Relaxed surfaces of LaAl2 (Fd-3m)

Miller indices refer to the conventional cell with roughly a = 8.2 Å. A slab's termination, or an adsorbate's site, needn't be the most stable one. Unless it was free, the lattice is the bulk crystal's, which may come from another functional.

A (111) slab with C added as an adsorbate (Al16CLa8), relaxed in RPBE with the first 15 atoms held:
25
Lattice="5.8076 0 0 0 10.0591 0 0 0 25.1238" pbc="T T F"
Al 4.356 2.495 6.75
La 1.452 3.992 7.108
La 4.356 9.401 7.202
Al 4.356 4.211 8.903
Al 0.032 6.723 8.937
Al 2.872 6.723 8.937
Al 0.007 1.676 8.962
Al 2.896 1.676 8.962
Al 1.452 9.185 8.958
La 1.452 4.202 10.59
La 4.356 9.199 10.598
Al 1.452 0.823 11.349
Al 4.356 5.883 11.275
La 4.356 2.504 12.034
La 1.452 7.566 12.026
Al 2.954 5.075 13.605
Al 4.322 7.628 13.572
Al 2.935 10.035 13.631
Al 1.487 2.415 13.697
Al 0.029 5.033 13.667
Al 5.766 10.039 13.657
La 1.233 7.141 15.618
La 4.676 2.951 15.71
C 0.141 5.053 15.724
Al 1.822 4.043 15.922

A (111) slab with C added as an adsorbate (Al16CLa8), relaxed in RPBE with the first 15 atoms held:
25
Lattice="5.8076 0 0 0 10.0591 0 0 0 25.1238" pbc="T T F"
Al 4.356 2.495 6.75
La 1.452 3.992 7.108
La 4.356 9.401 7.202
Al 4.356 4.211 8.903
Al 0.032 6.723 8.937
Al 2.872 6.723 8.937
Al 0.007 1.676 8.962
Al 2.896 1.676 8.962
Al 1.452 9.185 8.958
La 1.452 4.202 10.59
La 4.356 9.199 10.598
Al 1.452 0.823 11.349
Al 4.356 5.883 11.275
La 4.356 2.504 12.034
La 1.452 7.566 12.026
Al 4.356 7.541 13.647
Al 1.452 2.637 13.684
Al 2.923 5.051 13.659
Al 5.788 5.051 13.659
Al 0.051 10.021 13.705
Al 2.853 10.021 13.705
C 4.356 1.156 14.252
La 1.452 7.337 15.437
La 4.356 2.862 15.763
Al 1.452 4.273 15.892
